Relaxed structures from a DFT study of Co on Mg's site in MgO (Fm-3m)

They can include metastable forms and reference structures, such as a clean host or a free molecule. Learned potentials proposed many of the starting structures, and made any amorphous part.

A periodic cell (CoMg79O80, charge +1), relaxed in HSE06:
160
Lattice="4.2019 8.4039 -8.4039 8.4039 8.4039 4.2019 8.4039 -8.4039 4.2019" pbc="T T T"
O 8.403 4.202 -6.302
Mg 4.201 6.301 -6.301
O 6.296 6.308 -6.308
Mg 8.402 6.302 -6.302
Mg 6.303 8.404 -6.302
Mg 8.402 10.506 -6.302
Co 12.605 0 -4.201
O 12.605 1.98 -4.201
O 8.414 2.087 -4.2
Mg 10.503 2.103 -4.201
Mg 4.2 4.203 -4.201
O 6.3 4.201 -4.203
Mg 8.403 4.201 -4.202
O 10.518 4.191 -4.202
Mg 12.605 4.237 -4.201
O 4.201 6.317 -4.212
Mg 6.303 6.301 -4.203
O 8.402 6.303 -4.205
Mg 10.502 6.307 -4.203
O 12.605 6.308 -4.201
O 6.287 8.404 -4.214
Mg 8.401 8.404 -4.206
O 10.5 8.404 -4.206
Mg 12.605 8.404 -4.201
O 8.402 10.505 -4.205
Mg 10.502 10.501 -4.203
O 12.605 10.5 -4.201
O 10.518 12.617 -4.202
Mg 12.605 12.571 -4.201
O 12.605 14.828 -4.201
O 12.605 0 -2.222
Mg 6.302 0 -2.1
O 8.416 0 -2.115
Mg 10.504 0 -2.099
O 2.093 2.096 -2.094
Mg 4.199 2.103 -2.101
O 6.302 2.099 -2.1
Mg 8.404 2.103 -2.099
O 10.51 2.096 -2.106
Mg 12.605 2.103 -2.099
O 14.7 2.096 -2.106
O 4.199 4.203 -2.099
Mg 6.302 4.202 -2.1
O 8.404 4.203 -2.101
Mg 10.502 4.202 -2.099
O 12.604 4.191 -2.114
Mg 14.706 4.202 -2.099
O 16.806 4.202 -2.1
O 6.302 6.305 -2.1
Mg 8.402 6.301 -2.105
O 10.502 6.303 -2.1
Mg 12.603 6.307 -2.098
O 14.705 6.303 -2.098
Mg 16.807 6.302 -2.099
O 8.399 8.404 -2.108
Mg 10.503 8.404 -2.105
O 12.599 8.404 -2.097
Mg 14.7 8.404 -2.099
O 16.818 8.404 -2.082
Mg 8.402 10.507 -2.105
O 10.502 10.505 -2.1
Mg 12.603 10.501 -2.098
O 14.705 10.505 -2.098
Mg 16.807 10.506 -2.099
Mg 10.502 12.606 -2.099
O 12.604 12.617 -2.114
Mg 14.706 12.606 -2.099
O 10.504 -4.202 0.001
Mg 6.307 -2.103 0
O 8.407 -2.101 0
Mg 10.504 -2.102 0.001
O 1.978 0 0.001
Mg 4.235 0 0
O 6.31 0 -0.002
Mg 8.408 0 0
O 10.521 0 -0.01
Mg 12.605 0 0.035
Mg 2.101 2.103 0.001
O 4.189 2.087 0
Mg 6.307 2.103 0
O 8.407 2.101 0.001
Mg 10.504 2.102 0.001
O 12.605 2.087 -0.01
Mg 14.707 2.103 -0.001
Mg 4.2 4.201 0.002
O 6.303 4.201 0.003
Mg 8.403 4.203 0.002
O 10.504 4.202 0.001
Mg 12.604 4.201 0
O 14.704 4.203 -0.001
Mg 16.807 4.203 0
Mg 6.3 6.301 0.003
O 8.402 6.317 0.012
Mg 10.503 6.302 0.001
O 12.6 6.303 0.002
Mg 14.7 6.301 0.002
O 16.818 6.317 0.002
Mg 18.906 6.301 0.001
Mg 8.402 8.404 -0.033
O 10.486 8.404 0.012
Mg 12.599 8.404 0.002
O 14.697 8.404 0.004
Mg 16.773 8.404 0.002
O 19.029 8.404 0.001
Mg 10.503 10.506 0.001
O 12.6 10.505 0.002
Mg 14.7 10.507 0.002
Mg 6.301 -4.202 2.101
O 8.403 -4.213 2.117
Mg 10.505 -4.202 2.101
O 6.302 -2.101 2.1
Mg 8.405 -2.097 2.1
O 10.506 -2.101 2.103
Mg 12.605 -2.103 2.107
O 4.189 0 2.084
Mg 6.307 0 2.101
O 8.408 0 2.099
Mg 10.504 0 2.108
O 12.608 0 2.11
Mg 14.706 0 2.102
O 6.302 2.101 2.1
Mg 8.405 2.097 2.1
O 10.506 2.101 2.103
Mg 12.605 2.103 2.107
O 14.706 2.099 2.102
Mg 6.301 4.202 2.101
O 8.403 4.213 2.117
Mg 10.505 4.202 2.101
O 12.603 4.202 2.103
Mg 14.706 4.202 2.102
O 16.808 4.202 2.101
O 6.307 6.308 2.108
Mg 8.402 6.301 2.101
O 10.497 6.308 2.108
Mg 12.603 6.301 2.101
O 14.706 6.305 2.102
Mg 16.808 6.301 2.103
O 18.914 6.308 2.096
Mg 10.503 8.404 2.101
O 12.591 8.404 2.117
O 8.402 8.404 2.224
O 10.489 -4.213 4.204
Mg 10.505 -2.097 4.205
O 12.605 -2.101 4.208
O 10.507 0 4.208
Mg 12.606 0 4.208
O 14.721 0 4.217
Mg 10.505 2.097 4.205
O 12.605 2.101 4.208
Mg 14.704 2.103 4.205
O 16.806 2.087 4.214
O 10.489 4.213 4.204
Mg 12.604 4.203 4.204
O 14.707 4.203 4.205
Mg 16.807 4.201 4.204
Mg 10.504 6.301 4.203
O 12.593 6.317 4.202
Mg 14.705 0 6.304
O 14.711 2.096 6.31
Mg 16.806 2.103 6.303

A periodic cell (CoMg79O80, net moment 3 μB), relaxed in HSE06:
160
Lattice="4.2019 8.4039 -8.4039 8.4039 8.4039 4.2019 8.4039 -8.4039 4.2019" pbc="T T T"
Mg 4.201 6.305 -6.305
O 6.301 6.305 -6.304
Mg 6.3 8.404 -6.305
O 8.402 2.102 -4.202
Mg 10.505 2.101 -4.204
O 2.1 4.202 -4.202
Mg 4.201 4.203 -4.202
O 6.302 4.203 -4.202
Mg 8.403 4.202 -4.202
O 10.503 4.204 -4.202
O 4.201 6.303 -4.2
Mg 6.301 6.304 -4.202
O 8.402 6.303 -4.202
Mg 10.503 6.304 -4.202
O 6.303 8.404 -4.2
Mg 8.402 8.404 -4.203
O 10.504 8.404 -4.202
O 8.402 10.505 -4.202
Mg 10.503 10.505 -4.202
O 10.503 12.605 -4.202
Mg 6.302 0 -2.101
O 8.402 0 -2.101
Mg 10.505 -0.001 -2.102
O 12.605 0 -2.078
O 2.099 2.1 -2.099
Mg 4.201 2.101 -2.1
O 6.302 2.102 -2.101
Mg 8.404 2.101 -2.102
O 10.506 2.099 -2.103
Mg 12.607 2.101 -2.101
O 14.705 2.1 -2.103
O 4.201 4.202 -2.1
Mg 6.302 4.202 -2.101
O 8.404 4.202 -2.101
Mg 10.505 4.202 -2.102
O 12.605 4.204 -2.1
Mg 14.706 4.203 -2.101
O 6.302 6.303 -2.101
Mg 8.403 6.302 -2.102
O 10.504 6.304 -2.101
Mg 12.605 6.304 -2.1
O 14.706 6.304 -2.101
Mg 16.807 6.304 -2.1
Mg 6.302 8.404 -2.101
O 8.403 8.404 -2.102
Mg 10.505 8.404 -2.102
O 12.605 8.404 -2.101
Mg 14.705 8.404 -2.102
Mg 8.403 10.507 -2.102
O 10.504 10.505 -2.101
Mg 12.605 10.505 -2.1
O 14.706 10.505 -2.101
Mg 10.505 12.606 -2.101
O 12.605 12.605 -2.1
Mg 14.705 12.606 -2.101
Mg 6.303 -2.102 0
O 8.404 -2.1 -0.001
Mg 10.505 -2.1 0
Co -0.001 0 0
O 2.123 0.001 0
Mg 4.211 0.001 0.001
O 6.304 0 0
Mg 8.404 0 0
O 10.504 0 0.001
Mg 12.605 0 0.009
Mg 2.098 2.099 0
O 4.203 2.102 0
Mg 6.303 2.103 0
O 8.404 2.101 -0.001
Mg 10.505 2.101 0
O 12.605 2.102 0.002
Mg 14.706 2.101 0
Mg 4.201 4.202 0.001
O 6.303 4.203 0
Mg 8.404 4.202 0
O 10.504 4.202 0
Mg 12.605 4.202 0
O 14.706 4.202 0
Mg 16.807 4.203 0
Mg 6.303 6.304 0
O 8.403 6.303 -0.001
Mg 10.503 6.304 0
O 12.604 6.303 0.001
Mg 14.705 6.302 0
O 16.805 6.302 0
Mg 18.91 6.305 0
Mg 8.403 8.405 -0.009
O 10.505 8.404 -0.001
Mg 12.605 8.404 0.001
O 14.705 8.404 0
Mg 16.798 8.404 0
O 18.885 8.404 0
Mg 10.503 10.505 0
O 12.604 10.505 0.001
Mg 14.705 10.506 0
O 4.201 -4.201 2.101
Mg 6.303 -4.201 2.101
O 8.403 -4.2 2.1
Mg 10.504 -4.201 2.102
Mg 4.201 -2.1 2.101
O 6.303 -2.1 2.101
Mg 8.404 -2.1 2.1
O 10.504 -2.1 2.102
Mg 12.605 -2.102 2.102
O 4.203 0.001 2.102
Mg 6.303 0.001 2.102
O 8.403 0 2.101
Mg 10.504 0 2.102
O 12.605 0 2.103
Mg 4.201 2.101 2.1
O 6.303 2.101 2.101
Mg 8.404 2.101 2.1
O 10.504 2.101 2.101
Mg 12.605 2.103 2.102
O 14.706 2.102 2.101
O 4.201 4.202 2.101
Mg 6.303 4.202 2.102
O 8.403 4.201 2.1
Mg 10.504 4.203 2.102
O 12.605 4.203 2.102
Mg 14.706 4.202 2.101
O 16.807 4.203 2.101
O 6.304 6.305 2.103
Mg 8.401 6.304 2.102
O 10.502 6.305 2.103
Mg 12.605 6.304 2.102
O 14.706 6.303 2.101
Mg 16.807 6.303 2.1
O 18.91 6.305 2.099
O 8.403 8.405 2.078
Mg 10.504 8.406 2.102
O 12.606 8.404 2.101
O 8.404 -6.279 4.202
Mg 8.403 -4.192 4.202
O 10.505 -4.2 4.202
O 8.403 -2.099 4.202
Mg 10.505 -2.1 4.202
O 12.606 -2.1 4.203
Mg 8.403 0 4.202
O 10.504 0 4.202
Mg 12.606 0 4.203
O 14.706 0.001 4.201
O 8.403 2.1 4.202
Mg 10.505 2.101 4.202
O 12.606 2.101 4.203
Mg 14.707 2.101 4.202
O 16.807 2.102 4.2
Mg 8.403 4.193 4.202
O 10.505 4.201 4.202
Mg 12.605 4.202 4.203
O 14.706 4.202 4.202
Mg 16.808 4.202 4.202
O 8.403 6.28 4.202
Mg 10.504 6.304 4.204
O 12.607 6.303 4.202
O 12.604 0 6.302
Mg 14.708 0 6.305
Mg 12.605 2.101 6.303
O 14.708 2.1 6.304
Mg 16.807 2.1 6.305

A periodic cell (CoMg79O80, charge -1, net moment 2 μB), relaxed in HSE06:
160
Lattice="4.2019 8.4039 -8.4039 8.4039 8.4039 4.2019 8.4039 -8.4039 4.2019" pbc="T T T"
Mg 4.201 6.331 -6.332
O 6.302 6.303 -6.303
Mg 6.273 8.404 -6.332
O 8.414 8.404 -6.292
O 8.391 2.111 -4.203
Mg 10.533 2.073 -4.202
O 2.1 4.202 -4.202
Mg 4.199 4.206 -4.204
O 6.301 4.204 -4.202
Mg 8.405 4.199 -4.204
O 10.495 4.214 -4.202
O 4.2 6.294 -4.19
Mg 6.296 6.307 -4.206
O 8.401 6.303 -4.202
Mg 10.5 6.303 -4.203
O 6.31 8.404 -4.19
Mg 8.397 8.404 -4.206
O 10.506 8.404 -4.2
O 8.401 10.505 -4.202
Mg 10.5 10.505 -4.203
O 10.495 12.594 -4.202
Mg 6.302 0 -2.101
O 8.392 0 -2.093
Mg 10.533 0 -2.13
O 2.1 2.102 -2.101
Mg 4.197 2.097 -2.095
O 6.302 2.103 -2.101
Mg 8.408 2.097 -2.107
O 10.504 2.102 -2.101
Mg 12.605 2.073 -2.13
O 14.706 2.102 -2.101
O 4.201 4.2 -2.1
Mg 6.302 4.202 -2.101
O 8.403 4.2 -2.102
Mg 10.509 4.198 -2.105
O 12.605 4.214 -2.092
Mg 14.702 4.198 -2.105
O 6.302 6.301 -2.101
Mg 8.403 6.299 -2.103
O 10.504 6.305 -2.103
Mg 12.604 6.303 -2.097
O 14.704 6.305 -2.101
Mg 16.811 6.307 -2.096
Mg 6.302 8.404 -2.101
O 8.405 8.404 -2.105
Mg 10.506 8.404 -2.101
O 12.607 8.404 -2.102
Mg 14.706 8.404 -2.102
Mg 8.403 10.509 -2.103
O 10.504 10.504 -2.103
Mg 12.604 10.505 -2.097
O 14.704 10.504 -2.101
Mg 16.811 10.502 -2.096
Mg 10.509 12.61 -2.105
O 12.605 12.594 -2.092
Mg 14.702 12.61 -2.105
O 12.605 0 -1.991
Mg 6.304 -2.105 0
O 8.404 -2.101 -0.002
Mg 10.509 -2.097 -0.004
Co -0.001 0 0
O 2.21 0 0.001
Mg 4.218 0 0.001
O 6.306 0 0.002
Mg 8.408 0 -0.006
O 10.494 0 0.011
Mg 12.604 0 0.017
Mg 2.072 2.073 0
O 4.213 2.111 0.001
Mg 6.304 2.106 0
O 8.404 2.101 -0.002
Mg 10.509 2.098 -0.004
O 12.604 2.111 0.012
Mg 14.7 2.097 -0.004
Mg 4.199 4.199 0.002
O 6.303 4.204 0
Mg 8.405 4.206 0.002
O 10.504 4.202 0
Mg 12.603 4.199 -0.002
O 14.705 4.2 0
Mg 16.809 4.206 -0.002
Mg 6.308 6.307 0.005
O 8.404 6.294 -0.012
Mg 10.499 6.307 0.004
O 12.605 6.303 0.003
Mg 14.704 6.299 0
O 16.795 6.294 -0.001
Mg 18.937 6.331 0
Mg 8.404 8.404 -0.017
O 10.515 8.404 -0.011
Mg 12.601 8.404 0.007
O 14.702 8.404 -0.002
Mg 16.79 8.404 -0.001
O 18.798 8.404 0
Mg 10.499 10.502 0.004
O 12.605 10.505 0.003
Mg 14.704 10.509 0
O 8.404 8.404 1.991
O 4.201 -4.202 2.101
Mg 6.307 -4.205 2.106
O 8.404 -4.19 2.092
Mg 10.5 -4.205 2.105
Mg 4.197 -2.097 2.096
O 6.304 -2.099 2.101
Mg 8.404 -2.101 2.097
O 10.504 -2.099 2.103
Mg 12.606 -2.105 2.103
Mg 6.302 0 2.103
O 8.401 0 2.102
Mg 10.503 0 2.101
O 12.603 0 2.105
Mg 4.197 2.098 2.096
O 6.304 2.1 2.101
Mg 8.404 2.101 2.097
O 10.504 2.1 2.103
Mg 12.606 2.105 2.103
O 14.706 2.103 2.101
O 4.201 4.202 2.101
Mg 6.307 4.206 2.105
O 8.404 4.19 2.092
Mg 10.5 4.206 2.105
O 12.605 4.204 2.102
Mg 14.706 4.202 2.101
O 16.807 4.204 2.1
O 6.302 6.303 2.101
Mg 8.403 6.331 2.13
O 10.504 6.303 2.101
Mg 12.601 6.307 2.107
O 14.706 6.301 2.101
Mg 16.811 6.307 2.095
O 18.908 6.303 2.101
Mg 10.476 8.404 2.13
O 12.617 8.404 2.093
O 8.403 -6.192 4.202
Mg 8.403 -4.184 4.202
O 10.514 -4.19 4.202
O 8.403 -2.094 4.202
Mg 10.509 -2.101 4.203
O 12.608 -2.101 4.202
Mg 8.403 0 4.202
O 10.503 0 4.2
Mg 12.612 0 4.206
O 14.698 0 4.19
O 8.403 2.095 4.202
Mg 10.509 2.101 4.203
O 12.608 2.101 4.202
Mg 14.712 2.097 4.206
O 16.808 2.111 4.19
Mg 8.403 4.185 4.202
O 10.514 4.19 4.202
Mg 12.603 4.206 4.204
O 14.707 4.2 4.202
Mg 16.809 4.199 4.204
O 8.403 6.193 4.202
Mg 10.476 6.332 4.202
O 12.617 6.294 4.203
O 12.594 0 6.293
Mg 14.735 0 6.332
O 14.706 2.102 6.303
Mg 16.807 2.073 6.332

A periodic cell (CoMg79O80, net moment 3 μB), relaxed in DD-r2SCAN (33.3% exact exchange):
160
Lattice="4.1658 8.3316 -8.3316 8.3316 8.3316 4.1658 8.3316 -8.3316 4.1658" pbc="T T T"
O 8.33 4.166 -6.248
Mg 4.164 6.249 -6.248
Mg 8.331 6.249 -6.248
O 6.246 6.25 -6.249
Mg 6.247 8.332 -6.248
O 8.332 8.332 -6.246
Mg 8.331 10.414 -6.248
Co 12.496 0 -4.165
O 8.329 2.084 -4.165
Mg 10.413 2.084 -4.167
Mg 4.164 4.166 -4.164
O 6.247 4.166 -4.165
Mg 8.33 4.166 -4.165
O 10.412 4.168 -4.165
Mg 12.496 4.174 -4.165
O 4.164 6.247 -4.163
Mg 6.247 6.249 -4.165
O 8.33 6.249 -4.165
Mg 10.412 6.249 -4.165
O 12.496 6.25 -4.165
O 6.248 8.332 -4.163
Mg 8.33 8.332 -4.165
O 10.413 8.332 -4.165
Mg 12.496 8.332 -4.165
O 8.33 10.414 -4.165
Mg 10.412 10.414 -4.165
O 12.496 10.413 -4.165
O 10.412 12.495 -4.165
Mg 12.496 12.489 -4.164
O 12.495 14.556 -4.164
Mg 6.247 0 -2.082
O 8.329 0 -2.081
Mg 10.413 -0.002 -2.081
O 12.497 -0.001 -2.058
O 2.08 2.082 -2.08
Mg 4.165 2.083 -2.081
O 6.248 2.083 -2.082
Mg 8.331 2.083 -2.083
O 10.415 2.081 -2.084
Mg 12.498 2.084 -2.081
O 14.578 2.082 -2.083
O 4.164 4.165 -2.081
Mg 6.247 4.166 -2.082
O 8.331 4.165 -2.082
Mg 10.414 4.166 -2.082
O 12.496 4.168 -2.081
Mg 14.579 4.166 -2.082
O 16.662 4.166 -2.082
O 6.247 6.248 -2.082
Mg 8.33 6.248 -2.083
O 10.413 6.249 -2.082
Mg 12.496 6.25 -2.081
O 14.578 6.249 -2.082
Mg 16.662 6.249 -2.081
O 8.331 8.332 -2.083
Mg 10.414 8.332 -2.083
O 12.496 8.332 -2.082
Mg 14.578 8.332 -2.083
O 16.66 8.332 -2.083
Mg 8.33 10.416 -2.083
O 10.413 10.414 -2.082
Mg 12.496 10.414 -2.081
O 14.579 10.414 -2.082
Mg 16.661 10.414 -2.082
Mg 10.414 12.497 -2.082
O 12.496 12.495 -2.081
Mg 14.578 12.497 -2.082
O 10.413 -4.166 0.001
Mg 6.248 -2.084 0.001
O 8.331 -2.083 0
Mg 10.414 -2.083 0.001
O 2.106 0.001 0.002
Mg 4.173 0 0.002
O 6.249 0 0.001
Mg 8.33 0 0.001
O 10.412 0 0.003
Mg 12.496 0 0.009
Mg 2.081 2.083 0.001
O 4.167 2.084 0.001
Mg 6.248 2.084 0.001
O 8.331 2.083 0
Mg 10.414 2.083 0.001
O 12.496 2.084 0.003
Mg 14.579 2.083 0.001
Mg 4.165 4.166 0.001
O 6.248 4.166 0.001
Mg 8.331 4.166 0
O 10.413 4.166 0.001
Mg 12.496 4.166 0.002
O 14.578 4.165 0.001
Mg 16.661 4.166 0.001
Mg 6.248 6.249 0.001
O 8.33 6.248 -0.001
Mg 10.413 6.249 0.001
O 12.495 6.249 0.002
Mg 14.578 6.248 0.001
O 16.66 6.247 0.001
Mg 18.745 6.249 0.001
Mg 8.33 8.332 -0.007
O 10.414 8.332 -0.001
Mg 12.496 8.332 0.001
O 14.578 8.332 0.001
Mg 16.654 8.331 0
O 18.721 8.331 0
Mg 10.413 10.415 0.001
O 12.496 10.414 0.002
Mg 14.578 10.416 0.001
Mg 6.248 -4.165 2.084
O 8.331 -4.164 2.083
Mg 10.413 -4.165 2.084
O 6.248 -2.082 2.084
Mg 8.331 -2.082 2.083
O 10.413 -2.082 2.084
Mg 12.496 -2.084 2.085
Mg 6.248 0 2.085
O 8.33 0 2.084
Mg 10.413 0 2.085
O 12.496 0 2.085
Mg 14.579 0 2.084
O 6.248 2.083 2.084
Mg 8.331 2.082 2.083
O 10.413 2.083 2.084
Mg 12.496 2.084 2.085
O 14.579 2.083 2.084
Mg 6.248 4.165 2.084
O 8.33 4.164 2.083
Mg 10.413 4.166 2.084
O 12.496 4.167 2.084
Mg 14.579 4.166 2.084
O 16.662 4.166 2.084
Mg 8.329 6.248 2.083
Mg 12.496 6.249 2.085
O 14.579 6.249 2.084
Mg 16.662 6.249 2.083
O 18.746 6.25 2.083
O 6.249 6.25 2.085
O 10.411 6.251 2.086
O 8.33 8.332 2.06
Mg 10.414 8.333 2.083
O 12.498 8.332 2.083
O 8.331 -6.224 4.166
O 10.414 -4.164 4.167
Mg 10.414 -2.082 4.167
O 12.497 -2.083 4.167
O 10.413 0 4.167
Mg 12.496 0 4.167
O 14.578 0 4.165
Mg 10.414 2.082 4.167
O 12.497 2.083 4.167
Mg 14.58 2.083 4.167
O 16.662 2.084 4.165
O 10.414 4.164 4.167
Mg 12.497 4.166 4.167
O 14.579 4.165 4.167
Mg 16.662 4.166 4.166
Mg 10.414 6.248 4.169
O 12.498 6.248 4.167
Mg 14.579 0 6.25
O 14.58 2.082 6.251
Mg 16.662 2.083 6.25

A periodic cell (CoMg79O80, charge -1, net moment 2 μB), relaxed in DD-r2SCAN (33.3% exact exchange):
160
Lattice="4.1658 8.3316 -8.3316 8.3316 8.3316 4.1658 8.3316 -8.3316 4.1658" pbc="T T T"
Mg 4.165 6.275 -6.275
Mg 6.22 8.332 -6.275
O 6.248 6.248 -6.248
O 8.342 8.332 -6.238
O 8.319 2.092 -4.166
Mg 10.441 2.056 -4.165
O 2.082 4.166 -4.165
Mg 4.163 4.169 -4.167
O 6.247 4.168 -4.165
Mg 8.333 4.163 -4.167
O 10.404 4.178 -4.166
O 4.164 6.239 -4.153
O 8.329 6.249 -4.165
Mg 10.41 6.249 -4.166
Mg 6.242 6.253 -4.17
O 6.256 8.332 -4.154
Mg 8.325 8.332 -4.169
O 10.415 8.332 -4.163
O 8.329 10.414 -4.165
Mg 10.41 10.414 -4.166
O 10.404 12.486 -4.166
Mg 6.248 0 -2.082
O 8.319 0 -2.075
Mg 10.441 0 -2.11
O 2.083 2.084 -2.082
Mg 4.161 2.079 -2.077
O 6.248 2.085 -2.082
Mg 8.335 2.079 -2.088
O 10.413 2.084 -2.082
Mg 12.496 2.056 -2.109
O 14.58 2.084 -2.082
O 4.165 4.164 -2.081
Mg 6.248 4.166 -2.082
O 8.331 4.164 -2.083
Mg 10.418 4.162 -2.086
O 12.496 4.178 -2.073
Mg 14.575 4.162 -2.087
O 6.248 6.247 -2.082
Mg 8.331 6.245 -2.084
Mg 12.496 6.249 -2.078
O 10.414 6.25 -2.084
O 14.578 6.25 -2.082
Mg 16.666 6.252 -2.078
Mg 6.248 8.332 -2.082
O 8.333 8.332 -2.086
Mg 10.415 8.332 -2.082
O 12.499 8.332 -2.084
Mg 14.58 8.332 -2.084
Mg 8.331 10.419 -2.084
O 10.414 10.413 -2.084
Mg 12.496 10.414 -2.078
O 14.578 10.413 -2.083
Mg 16.666 10.411 -2.078
Mg 10.418 12.501 -2.086
O 12.496 12.486 -2.073
Mg 14.575 12.501 -2.087
O 12.496 0 -1.973
Mg 6.25 -2.087 0
O 8.331 -2.083 -0.002
Mg 10.419 -2.079 -0.003
Co -0.001 0 0.001
O 2.191 0 0.001
Mg 4.181 0 0.002
O 6.252 0 0.003
Mg 8.335 0 -0.005
O 10.403 0 0.012
Mg 12.496 0 0.017
Mg 2.055 2.056 0.001
O 4.177 2.092 0.001
Mg 6.25 2.087 0
O 8.331 2.083 -0.002
Mg 10.419 2.08 -0.003
O 12.496 2.092 0.012
Mg 14.574 2.079 -0.004
Mg 4.163 4.163 0.003
O 6.249 4.168 0.001
Mg 8.333 4.169 0.003
O 10.414 4.166 0.001
Mg 12.495 4.163 -0.001
O 14.579 4.164 0.001
Mg 16.664 4.169 -0.001
O 8.332 6.239 -0.011
O 12.496 6.249 0.003
Mg 14.578 6.245 0.001
O 16.651 6.239 0
Mg 6.254 6.253 0.005
Mg 10.409 6.252 0.005
Mg 18.772 6.275 0
Mg 8.332 8.332 -0.016
O 10.424 8.332 -0.011
Mg 12.493 8.332 0.007
O 14.575 8.332 -0.002
Mg 16.646 8.332 -0.001
O 18.636 8.332 0
Mg 10.409 10.411 0.005
O 12.496 10.414 0.003
Mg 14.578 10.419 0.001
O 8.331 8.332 1.974
O 4.165 -4.166 2.083
Mg 6.252 -4.169 2.088
O 8.331 -4.154 2.074
Mg 10.41 -4.169 2.088
Mg 4.161 -2.079 2.079
O 6.25 -2.081 2.084
Mg 8.332 -2.083 2.079
O 10.414 -2.081 2.085
Mg 12.497 -2.087 2.085
Mg 6.248 0 2.085
O 8.329 0 2.085
Mg 10.412 0 2.084
O 12.494 0 2.088
Mg 4.161 2.08 2.079
O 6.25 2.082 2.084
Mg 8.332 2.083 2.079
O 10.414 2.082 2.085
Mg 12.497 2.087 2.085
O 14.58 2.085 2.083
O 4.165 4.166 2.083
Mg 6.252 4.17 2.088
O 8.331 4.154 2.074
Mg 10.41 4.17 2.088
O 12.497 4.168 2.084
Mg 14.58 4.166 2.083
O 16.662 4.168 2.083
O 6.248 6.248 2.083
O 10.414 6.248 2.083
O 14.58 6.247 2.083
O 18.745 6.248 2.084
Mg 8.331 6.275 2.111
Mg 12.492 6.253 2.089
Mg 16.667 6.253 2.078
Mg 10.387 8.332 2.111
O 12.508 8.332 2.076
O 8.331 -6.139 4.166
O 10.423 -4.154 4.167
Mg 8.331 -4.149 4.166
O 8.331 -2.076 4.166
Mg 10.418 -2.083 4.167
O 12.499 -2.083 4.167
Mg 8.331 0 4.166
O 10.412 0 4.164
Mg 12.503 0 4.171
O 14.572 0 4.155
O 8.331 2.077 4.166
Mg 10.418 2.083 4.167
O 12.499 2.083 4.167
Mg 14.585 2.079 4.171
O 16.663 2.092 4.155
Mg 8.331 4.149 4.166
O 10.423 4.154 4.167
Mg 12.495 4.169 4.168
O 14.58 4.164 4.166
Mg 16.664 4.163 4.168
O 8.331 6.139 4.166
O 12.508 6.239 4.167
Mg 10.387 6.275 4.167
O 12.485 0 6.239
O 14.579 2.084 6.249
Mg 14.607 0 6.276
Mg 16.663 2.056 6.276
